Relaxed crystal structures

NiPtF6 (R-3), relaxed in PBE:
{"group": "R-3", "cell": {"a": 5.073, "c": 13.723}, "sites": [["Ni", "3a", 0, 0, 0], ["Pt", "3b", 0, 0, 0.5], ["F", "18f", -0.0241, 0.3054, 0.4169]]}

ZnMnF6 (R-3), relaxed in PBE:
{"group": "R-3", "cell": {"a": 5.137, "c": 13.386}, "sites": [["Zn", "3a", 0, 0, 0], ["Mn", "3b", 0, 0, 0.5], ["F", "18f", -0.0462, 0.2653, 0.4212]]}

LiFeF6 (R-3), relaxed in PBE:
{"group": "R-3", "cell": {"a": 5.171, "c": 13.279}, "sites": [["Li", "3a", 0, 0, 0], ["Fe", "3b", 0, 0, 0.5], ["F", "18f", -0.0563, 0.2473, 0.423]]}

HgMnF6 (R-3), relaxed in PBE:
{"group": "R-3", "cell": {"a": 5.326, "c": 14.324}, "sites": [["Hg", "3a", 0, 0, 0], ["Mn", "3b", 0, 0, 0.5], ["F", "18f", -0.0041, 0.2788, 0.4263]]}

GaCrF6 (R-3), relaxed in PBE:
{"group": "R-3", "cell": {"a": 5.108, "c": 13.288}, "sites": [["Ga", "3a", 0, 0, 0], ["Cr", "3b", 0, 0, 0.5], ["F", "18f", -0.0596, 0.2744, 0.4164]]}

CrRhF6 (R-3), relaxed in PBE:
{"group": "R-3", "cell": {"a": 5.027, "c": 13.538}, "sites": [["Rh", "3a", 0, 0, 0], ["Cr", "3b", 0, 0, 0.5], ["F", "18f", -0.0247, 0.3007, 0.4185]]}
